Relaxed structures from a DFT study of H2S adsorbed on bare NiAl(110)

They can include metastable forms and reference structures, such as a clean host or a free molecule. Learned potentials proposed many of the starting structures, and made any amorphous part.

A slab (Al32H2Ni32S), relaxed in r2SCAN+rVV10 with the first 32 atoms held:
67
Lattice="11.4299 0 0 -5.7149 8.0822 0 0 0 23" pbc="T T F"
Al 1.429 0 5
Al 4.286 0 5
Al 7.144 0 5
Al 10.001 0 5
Ni 0 2.021 5
Ni 2.857 2.021 5
Ni 5.715 2.021 5
Ni 8.572 2.021 5
Al -1.429 4.041 5
Al 1.429 4.041 5
Al 4.286 4.041 5
Al 7.144 4.041 5
Ni -2.857 6.062 5
Ni 0 6.062 5
Ni 2.857 6.062 5
Ni 5.715 6.062 5
Ni 0 0 7.021
Ni 2.857 0 7.021
Ni 5.715 0 7.021
Ni 8.572 0 7.021
Al -1.429 2.021 7.021
Al 1.429 2.021 7.021
Al 4.286 2.021 7.021
Al 7.144 2.021 7.021
Ni -2.857 4.041 7.021
Ni 0 4.041 7.021
Ni 2.857 4.041 7.021
Ni 5.715 4.041 7.021
Al -4.286 6.062 7.021
Al -1.429 6.062 7.021
Al 1.429 6.062 7.021
Al 4.286 6.062 7.021
Al 4.288 0.001 9.035
Al 9.999 0.001 9.036
Ni 0.011 2.021 9.034
Ni 2.846 2.021 9.034
Ni 5.716 2.02 9.01
Ni 8.572 2.02 9.01
Al -1.432 4.04 9.034
Al 1.428 4.045 9.044
Al 4.289 4.039 9.034
Al 7.145 4.042 9.044
Ni -2.855 6.06 9.014
Ni -0.003 6.064 9.01
Ni 2.859 6.063 9.008
Ni 5.713 6.06 9.011
Al -4.286 8.077 9.043
Al 1.428 8.081 9.041
Ni -2.855 4.042 10.948
Ni -0.012 4.035 10.936
Ni 2.868 4.035 10.935
Ni 5.713 4.043 10.948
Ni -2.851 8.081 10.936
Ni 0.001 8.076 10.944
Ni 2.855 8.075 10.945
Ni 5.709 8.08 10.936
Al 4.301 2.014 11.121
Al 7.144 2.019 11.133
Al 9.987 2.015 11.12
Al -4.285 6.064 11.14
Al -1.427 6.059 11.144
Al 1.427 6.052 11.134
Al 4.284 6.059 11.139
Al 1.428 2.011 11.245
S 1.43 2.173 13.953
H 0.446 3.095 13.964
H 2.383 3.125 13.959

A slab (Al32H2Ni32S), relaxed in rev-vdW-DF2 with the first 32 atoms held:
67
Lattice="11.5225 0 0 -5.7612 8.1476 0 0 0 23.1863" pbc="T T F"
Al 1.441 0 5.04
Al 4.321 0 5.04
Al 7.202 0 5.04
Al 10.082 0 5.04
Ni 0 2.037 5.04
Ni 2.88 2.037 5.04
Ni 5.761 2.037 5.04
Ni 8.641 2.037 5.04
Al -1.441 4.074 5.04
Al 1.441 4.074 5.04
Al 4.321 4.074 5.04
Al 7.202 4.074 5.04
Ni -2.88 6.111 5.04
Ni 0 6.111 5.04
Ni 2.88 6.111 5.04
Ni 5.761 6.111 5.04
Ni 0 0 7.078
Ni 2.88 0 7.078
Ni 5.761 0 7.078
Ni 8.641 0 7.078
Al -1.441 2.037 7.078
Al 1.441 2.037 7.078
Al 4.321 2.037 7.078
Al 7.202 2.037 7.078
Ni -2.88 4.074 7.078
Ni 0 4.074 7.078
Ni 2.88 4.074 7.078
Ni 5.761 4.074 7.078
Al -4.321 6.111 7.078
Al -1.441 6.111 7.078
Al 1.441 6.111 7.078
Al 4.321 6.111 7.078
Al 4.327 0 9.108
Ni -0.009 2.044 9.067
Ni 2.882 2.047 9.113
Ni 5.773 2.044 9.07
Ni 8.639 2.031 9.087
Al -1.447 4.074 9.111
Al 7.209 4.075 9.111
Ni -2.877 6.118 9.088
Ni -0.006 6.104 9.072
Ni 2.879 6.1 9.114
Ni 5.766 6.104 9.068
Al -4.322 8.146 9.108
Al 1.437 8.145 9.11
Al 4.32 8.146 9.11
Al 1.461 4.074 9.16
Al 4.3 4.073 9.159
Ni 2.881 0.005 11.035
Ni -2.88 4.072 11.046
Ni -0.036 4.067 11.035
Ni 5.797 4.076 11.034
Ni 0.001 8.145 11.038
Ni 2.88 8.135 11.038
Ni 5.761 8.145 11.037
Al 1.403 2.004 11.176
Al 4.364 2.005 11.179
Al 10.073 2.027 11.245
Al -4.312 6.116 11.243
Al -1.441 6.116 11.25
Al 1.4 6.132 11.194
Al 4.357 6.133 11.186
Al 7.204 2.028 11.251
Ni 2.881 4.048 11.264
S 2.898 4.138 13.56
H 3.835 3.278 14.056
H 1.872 3.391 14.062

A slab (Al32H2Ni32S), relaxed in vdW-DF2 with the first 32 atoms held:
67
Lattice="11.7522 0 0 -5.8761 8.3101 0 0 0 23.6486" pbc="T T F"
Al 1.469 0 5.141
Al 4.407 0 5.141
Al 7.346 0 5.141
Al 10.283 0 5.141
Ni 0 2.078 5.141
Ni 2.938 2.078 5.141
Ni 5.876 2.078 5.141
Ni 8.814 2.078 5.141
Al -1.469 4.155 5.141
Al 1.469 4.155 5.141
Al 4.407 4.155 5.141
Al 7.346 4.155 5.141
Ni -2.938 6.233 5.141
Ni 0 6.233 5.141
Ni 2.938 6.233 5.141
Ni 5.876 6.233 5.141
Ni 0 0 7.219
Ni 2.938 0 7.219
Ni 5.876 0 7.219
Ni 8.814 0 7.219
Al -1.469 2.078 7.219
Al 1.469 2.078 7.219
Al 4.407 2.078 7.219
Al 7.346 2.078 7.219
Ni -2.938 4.155 7.219
Ni 0 4.155 7.219
Ni 2.938 4.155 7.219
Ni 5.876 4.155 7.219
Al -4.407 6.233 7.219
Al -1.469 6.233 7.219
Al 1.469 6.233 7.219
Al 4.407 6.233 7.219
Al 1.469 0 9.311
Al 4.407 0 9.311
Al 7.345 0 9.311
Al 10.283 0 9.311
Ni 0 2.078 9.251
Ni 2.938 2.077 9.252
Ni 5.876 2.078 9.252
Ni 8.814 2.077 9.253
Al -1.47 4.155 9.31
Al 1.469 4.155 9.309
Al 4.408 4.155 9.311
Al 7.346 4.155 9.313
Ni -2.938 6.233 9.253
Ni -0.001 6.232 9.251
Ni 2.938 6.233 9.252
Ni 5.876 6.232 9.252
Ni 2.938 -0.001 11.278
Ni 5.876 0.001 11.279
Ni 8.815 0 11.278
Ni -2.935 4.155 11.282
Ni -0.002 4.154 11.276
Ni 2.936 4.155 11.275
Ni 5.875 4.155 11.28
Ni -5.876 8.309 11.279
Al -1.468 2.076 11.474
Al 1.469 2.075 11.475
Al 4.407 2.078 11.477
Al 7.345 2.078 11.476
Al -4.407 6.232 11.476
Al -1.467 6.233 11.475
Al 1.469 6.235 11.476
Al 4.406 6.232 11.477
H 0.378 4.136 14.5
S 1.631 4.13 14.999
H 1.195 4.104 16.278

A slab (Al32H2Ni32S), relaxed in RPBE with the first 32 atoms held:
67
Lattice="11.6665 0 0 -5.8332 8.2494 0 0 0 23.4761" pbc="T T F"
Al 1.459 0 5.104
Al 4.375 0 5.104
Al 7.292 0 5.104
Al 10.208 0 5.104
Ni 0 2.063 5.104
Ni 2.916 2.063 5.104
Ni 5.833 2.063 5.104
Ni 8.749 2.063 5.104
Al -1.459 4.125 5.104
Al 1.459 4.125 5.104
Al 4.375 4.125 5.104
Al 7.292 4.125 5.104
Ni -2.916 6.188 5.104
Ni 0 6.188 5.104
Ni 2.916 6.188 5.104
Ni 5.833 6.188 5.104
Ni 0 0 7.166
Ni 2.916 0 7.166
Ni 5.833 0 7.166
Ni 8.749 0 7.166
Al -1.459 2.063 7.166
Al 1.459 2.063 7.166
Al 4.375 2.063 7.166
Al 7.292 2.063 7.166
Ni -2.916 4.125 7.166
Ni 0 4.125 7.166
Ni 2.916 4.125 7.166
Ni 5.833 4.125 7.166
Al -4.375 6.188 7.166
Al -1.459 6.188 7.166
Al 1.459 6.188 7.166
Al 4.375 6.188 7.166
Al 4.381 0 9.227
Ni -0.006 2.071 9.179
Ni 2.918 2.07 9.22
Ni 5.841 2.071 9.181
Ni 8.748 2.057 9.196
Al -1.466 4.125 9.229
Al 7.299 4.126 9.229
Ni -2.914 6.194 9.196
Ni -0.005 6.179 9.183
Ni 2.915 6.181 9.218
Ni 5.835 6.178 9.18
Al -4.378 8.248 9.227
Al 1.454 8.248 9.229
Al 4.375 8.248 9.228
Al 1.482 4.126 9.286
Al 4.35 4.124 9.286
Ni 2.917 0.008 11.184
Ni -2.916 4.124 11.196
Ni -0.041 4.119 11.184
Ni 5.873 4.127 11.184
Ni 0.001 8.248 11.189
Ni 2.916 8.236 11.186
Ni 5.832 8.247 11.188
Al 1.421 2.034 11.303
Al 4.417 2.036 11.307
Al 1.418 6.206 11.317
Al 4.409 6.206 11.311
Al 7.295 2.053 11.368
Al 10.198 2.052 11.362
Al -4.366 6.194 11.36
Al -1.461 6.194 11.367
Ni 2.914 4.105 11.451
S 2.921 4.212 13.802
H 3.829 3.326 14.296
H 1.88 3.483 14.286
